Relaxed structures: Ba4TeSe3

In Ba4TeSe3, every Ba atom was replaced by Ca or Sr. Each began in the structure of Ba4TeSe3, and the atoms and the lattice relaxed within its symmetry.

Ba4TeSe3 (R-3m), relaxed in optB88-vdW (CP2K):
{"group": "R-3m", "cell": {"a": 4.787, "c": 46.948}, "sites": [["Ba", "6c", 0, 0, 0.1215], ["Ba", "6c", 0, 0, 0.3739], ["Se", "3a", 0, 0, 0], ["Se", "6c", 0, 0, 0.2522], ["Te", "3b", 0, 0, 0.5]]}

Ca4TeSe3 (R-3m), relaxed in LDA (VASP):
{"group": "R-3m", "cell": {"a": 4.173, "c": 41.008}, "sites": [["Ca", "6c", 0, 0, 0.1207], ["Ca", "6c", 0, 0, 0.3736], ["Se", "3a", 0, 0, 0], ["Se", "6c", 0, 0, 0.2527], ["Te", "3b", 0, 0, 0.5]]}

Ca4TeSe3 (R-3m), relaxed in optB88-vdW (CP2K):
{"group": "R-3m", "cell": {"a": 4.275, "c": 41.942}, "sites": [["Ca", "6c", 0, 0, 0.1212], ["Ca", "6c", 0, 0, 0.3737], ["Se", "3a", 0, 0, 0], ["Se", "6c", 0, 0, 0.2525], ["Te", "3b", 0, 0, 0.5]]}

Sr4TeSe3 (R-3m), relaxed in LDA (VASP):
{"group": "R-3m", "cell": {"a": 4.406, "c": 43.287}, "sites": [["Se", "3a", 0, 0, 0], ["Se", "6c", 0, 0, 0.2526], ["Sr", "6c", 0, 0, 0.121], ["Sr", "6c", 0, 0, 0.3737], ["Te", "3b", 0, 0, 0.5]]}

Sr4TeSe3 (R-3m), relaxed in r2SCAN+D4 (our DFT code):
{"group": "R-3m", "cell": {"a": 4.495, "c": 44.15}, "sites": [["Se", "3a", 0, 0, 0], ["Se", "6c", 0, 0, 0.2526], ["Sr", "6c", 0, 0, 0.1211], ["Sr", "6c", 0, 0, 0.3737], ["Te", "3b", 0, 0, 0.5]]}

Sr4TeSe3 (R-3m), relaxed in optB88-vdW (CP2K):
{"group": "R-3m", "cell": {"a": 4.513, "c": 44.268}, "sites": [["Se", "3a", 0, 0, 0], ["Se", "6c", 0, 0, 0.2523], ["Sr", "6c", 0, 0, 0.1214], ["Sr", "6c", 0, 0, 0.3738], ["Te", "3b", 0, 0, 0.5]]}

Sr4TeSe3 (R-3m), held on the lattice of Ba4TeSe3, relaxed in r2SCAN (our DFT code):
{"group": "R-3m", "cell": {"a": 4.769, "c": 46.834}, "sites": [["Se", "3a", 0, 0, 0], ["Se", "6c", 0, 0, 0.2524], ["Sr", "6c", 0, 0, 0.1215], ["Sr", "6c", 0, 0, 0.3738], ["Te", "3b", 0, 0, 0.5]]}

Sr4TeSe3 (R-3m), held on the lattice of Ba4TeSe3, relaxed in PBEsol (our DFT code):
{"group": "R-3m", "cell": {"a": 4.694, "c": 46.123}, "sites": [["Se", "3a", 0, 0, 0], ["Se", "6c", 0, 0, 0.2524], ["Sr", "6c", 0, 0, 0.1214], ["Sr", "6c", 0, 0, 0.3738], ["Te", "3b", 0, 0, 0.5]]}

Sr4TeSe3 (R-3m), held on the lattice of Ba4TeSe3, relaxed in LDA (VASP):
{"group": "R-3m", "cell": {"a": 4.65, "c": 45.682}, "sites": [["Se", "3a", 0, 0, 0], ["Se", "6c", 0, 0, 0.2524], ["Sr", "6c", 0, 0, 0.1213], ["Sr", "6c", 0, 0, 0.3738], ["Te", "3b", 0, 0, 0.5]]}

Sr4TeSe3 (R-3m), held on the lattice of Ba4TeSe3, relaxed in optB88-vdW (CP2K):
{"group": "R-3m", "cell": {"a": 4.787, "c": 46.948}, "sites": [["Se", "3a", 0, 0, 0], ["Se", "6c", 0, 0, 0.252], ["Sr", "6c", 0, 0, 0.1218], ["Sr", "6c", 0, 0, 0.374], ["Te", "3b", 0, 0, 0.5]]}
